Relaxed structures: P-6m2 MoC(10-10) on Fm-3m TiC(100)

9 cells of MoC(10-10) on 8 of TiC(100), with [1-210] along [001]; the film is strained by +2.3% and −0.9% in the plane and −0.5% along its normal. The learned potential PET-MAD placed the film on the substrate, for up to three pairs of terminations. DFT then relaxed up to 6 Å on each side of the interface, with the rest of the substrate held and the rest of the film rigid, and the same atoms of each slab alone.

The interface (93 C, 45 Mo and 48 Ti atoms), relaxed in r2SCAN+rVV10:
186
Lattice="6.1178 6.1178 0 -6.1178 6.1178 0 0 0 38.4" pbc="T T F"
C -0.001 0 7.615
C -3.06 3.059 7.615
C -0.001 3.059 7.615
C 3.058 3.059 7.615
C -3.06 6.118 7.615
C -0.001 6.118 7.615
C 3.058 6.118 7.615
C -0.001 9.177 7.615
Ti -1.531 1.53 7.716
Ti 1.528 1.53 7.716
Ti -4.59 4.589 7.716
Ti -1.531 4.589 7.716
Ti 1.528 4.589 7.716
Ti 4.587 4.589 7.716
Ti -1.531 7.648 7.716
Ti 1.528 7.648 7.716
Ti -0.001 0.002 9.805
C 1.528 1.529 9.789
Ti -3.06 3.061 9.805
Ti -0.001 3.061 9.805
Ti 3.058 3.061 9.805
C -1.531 4.588 9.789
C 1.528 4.588 9.789
C 4.587 4.588 9.789
Ti -3.06 6.12 9.805
Ti -0.001 6.12 9.805
Ti 3.058 6.12 9.805
C -1.531 7.647 9.789
C 1.528 7.647 9.789
C 4.587 7.647 9.789
Ti -0.001 9.178 9.805
C 1.528 10.706 9.789
C 0 -0.001 11.942
Ti -1.53 1.532 11.95
Ti 1.528 1.532 11.95
C -3.059 3.058 11.942
C 0 3.058 11.942
C 3.059 3.058 11.942
Ti -4.589 4.591 11.95
Ti -1.53 4.591 11.95
Ti 1.528 4.591 11.95
Ti 4.587 4.591 11.95
C -3.059 6.117 11.942
C 0 6.117 11.942
C 3.058 6.117 11.942
Ti -1.53 7.65 11.95
Ti 1.528 7.649 11.95
C 0 9.176 11.942
C -1.531 1.531 14.123
Ti 0.002 3.053 14.078
C -4.589 4.589 14.121
C -1.526 4.587 14.121
C 1.528 4.591 14.124
C 4.583 4.589 14.121
Ti -6.116 6.117 14.087
Ti -3.062 6.117 14.084
Ti 0.009 6.131 14.09
Ti 3.048 6.13 14.094
C -4.589 7.644 14.106
C -1.529 7.648 14.121
C 1.527 7.655 14.121
Ti -3.061 9.173 14.082
Ti 0.006 9.173 14.097
Ti 3.049 9.171 14.095
Ti -1.518 4.587 16.161
Ti 1.532 4.583 16.205
Ti 4.575 4.59 16.171
Ti -4.586 7.632 16.192
Ti -1.532 7.647 16.218
Ti 4.587 7.643 16.218
Ti 1.527 10.7 16.236
C -3.033 3.081 16.292
C -0.007 3.061 16.266
C -3.042 6.098 16.255
C -0.003 6.117 16.278
C 3.06 6.116 16.279
C 6.099 6.098 16.256
Ti 1.527 7.682 16.265
C -3.054 9.18 16.264
C -0.033 9.203 16.301
Ti 0.054 2.952 18.303
Ti -6.062 6.128 18.308
Ti -3.103 6.118 18.303
Ti 0.084 6.18 18.307
Ti 2.973 6.181 18.323
C -4.586 7.586 18.324
Ti -3.112 9.069 18.308
Ti -3.029 3.069 18.389
Ti -0.04 9.201 18.412
C 1.531 7.719 18.455
C -4.581 4.609 18.639
C 1.528 4.518 18.715
C -1.566 7.594 18.701
C 4.627 7.604 18.689
C -1.315 4.7 19.043
C 4.396 4.698 19.015
C 1.53 3.584 19.931
C 1.54 7.421 19.911
C -0.658 1.399 19.958
C -4.576 5.322 19.966
C -2.399 7.498 19.966
C -0.624 5.346 20.185
C 3.719 5.326 20.175
C -2.595 3.343 20.428
C -0.447 9.457 20.453
Mo -4.582 7.498 20.679
Mo 1.54 5.421 20.869
Mo -0.504 7.455 20.929
Mo 3.569 7.458 20.934
Mo -0.535 3.392 20.964
Mo -2.565 5.404 20.965
Mo -2.507 9.502 20.962
Mo 1.54 9.481 21.001
Mo -0.473 11.521 20.964
C 0.533 2.348 22.499
C -3.585 6.465 22.509
C -1.532 4.398 22.643
C 2.558 4.387 22.569
C 0.519 6.426 22.555
C 4.612 6.436 22.584
C -1.534 8.463 22.618
C 2.549 8.451 22.618
C 0.528 10.527 22.629
Mo -1.517 2.352 23.411
Mo -3.564 4.402 23.421
Mo 0.52 4.392 23.393
Mo -1.529 6.436 23.405
Mo 2.551 6.429 23.4
Mo -5.591 6.452 23.385
Mo -3.577 8.467 23.377
Mo 0.511 8.466 23.423
Mo -1.525 10.516 23.421
C -0.503 1.336 25.072
C -2.543 3.376 25.072
C 1.536 3.376 25.072
C -4.582 5.415 25.072
C -0.503 5.415 25.072
C 3.575 5.415 25.072
C -2.543 7.454 25.072
C 1.536 7.454 25.072
C -0.503 9.493 25.072
Mo -0.506 3.377 25.908
Mo -2.545 5.416 25.908
Mo 1.533 5.416 25.908
Mo -4.584 7.455 25.908
Mo -0.506 7.455 25.908
Mo 3.573 7.455 25.908
Mo -2.545 9.494 25.908
Mo 1.534 9.494 25.908
Mo -0.506 11.534 25.908
C 0.513 2.358 27.579
C -1.526 4.397 27.579
C 2.552 4.397 27.579
C -3.566 6.436 27.579
C 0.513 6.436 27.579
C 4.591 6.436 27.579
C -1.526 8.476 27.579
C 2.552 8.476 27.579
C 0.513 10.515 27.579
Mo -1.527 2.359 28.416
Mo -3.566 4.398 28.416
Mo 0.512 4.398 28.416
Mo -5.606 6.437 28.416
Mo -1.527 6.437 28.416
Mo 2.552 6.437 28.416
Mo -3.566 8.477 28.416
Mo 0.512 8.477 28.416
Mo -1.527 10.516 28.416
C -0.509 1.338 30.153
C -2.548 3.377 30.153
C 1.53 3.377 30.153
C -4.588 5.416 30.153
C -0.509 5.416 30.153
C 3.57 5.416 30.153
C -2.548 7.455 30.153
C 1.53 7.455 30.153
C -0.509 9.495 30.153
Mo -0.509 3.378 30.829
Mo -2.548 5.417 30.829
Mo 1.531 5.417 30.829
Mo -4.587 7.457 30.829
Mo -0.509 7.457 30.829
Mo 3.57 7.457 30.829
Mo -2.548 9.496 30.829
Mo 1.531 9.496 30.829
Mo -0.509 11.535 30.829

The strained slab of P-6m2 MoC(10-10) alone (45 C and 45 Mo atoms), relaxed in r2SCAN+rVV10:
90
Lattice="6.1178 6.1178 0 -6.1178 6.1178 0 0 0 24" pbc="T T F"
C -0.513 1.346 6.728
C -2.552 3.385 6.728
C 1.527 3.385 6.728
C -4.591 5.425 6.728
C -0.513 5.425 6.728
C 3.566 5.425 6.728
C -2.552 7.464 6.728
C 1.527 7.464 6.728
C -0.513 9.503 6.728
Mo -0.513 3.386 7.293
Mo -2.552 5.426 7.293
Mo 1.526 5.426 7.293
Mo -4.592 7.465 7.293
Mo -0.513 7.465 7.293
Mo 3.565 7.465 7.293
Mo -2.553 9.504 7.293
Mo 1.526 9.504 7.293
Mo -0.513 11.543 7.293
C 0.508 2.365 8.999
C -1.532 4.405 8.999
C 2.547 4.405 8.999
C -3.571 6.444 8.999
C 0.508 6.444 8.999
C 4.586 6.444 8.999
C -1.532 8.483 8.999
C 2.547 8.483 8.999
C 0.508 10.522 8.999
Mo -1.531 2.365 9.808
Mo -3.571 4.404 9.808
Mo 0.508 4.404 9.808
Mo -5.61 6.444 9.808
Mo -1.531 6.444 9.808
Mo 2.547 6.444 9.808
Mo -3.571 8.483 9.808
Mo 0.508 8.483 9.808
Mo -1.531 10.522 9.808
C -0.511 1.345 11.478
C -2.55 3.384 11.478
C 1.529 3.384 11.478
C -4.589 5.424 11.478
C -0.511 5.424 11.478
C 3.568 5.424 11.478
C -2.55 7.463 11.478
C 1.529 7.463 11.478
C -0.511 9.502 11.478
Mo -0.513 3.385 12.313
Mo -2.552 5.425 12.313
Mo 1.526 5.425 12.313
Mo -4.592 7.464 12.313
Mo -0.513 7.464 12.313
Mo 3.565 7.464 12.313
Mo -2.552 9.503 12.313
Mo 1.526 9.503 12.313
Mo -0.513 11.542 12.313
C 0.505 2.366 13.985
C -1.534 4.406 13.985
C 2.545 4.406 13.985
C -3.573 6.445 13.985
C 0.505 6.445 13.985
C 4.584 6.445 13.985
C -1.534 8.484 13.985
C 2.545 8.484 13.985
C 0.505 10.524 13.985
Mo -1.534 2.368 14.822
Mo -3.574 4.407 14.822
Mo 0.505 4.407 14.822
Mo -5.613 6.446 14.822
Mo -1.534 6.446 14.822
Mo 2.544 6.446 14.822
Mo -3.574 8.485 14.822
Mo 0.505 8.485 14.822
Mo -1.535 10.525 14.822
C -0.516 1.346 16.559
C -2.556 3.386 16.559
C 1.523 3.386 16.559
C -4.595 5.425 16.559
C -0.516 5.425 16.559
C 3.562 5.425 16.559
C -2.556 7.464 16.559
C 1.523 7.464 16.559
C -0.516 9.503 16.559
Mo -0.516 3.387 17.235
Mo -2.555 5.426 17.235
Mo 1.523 5.426 17.235
Mo -4.595 7.465 17.235
Mo -0.516 7.465 17.235
Mo 3.563 7.465 17.235
Mo -2.555 9.505 17.235
Mo 1.523 9.505 17.235
Mo -0.516 11.544 17.235
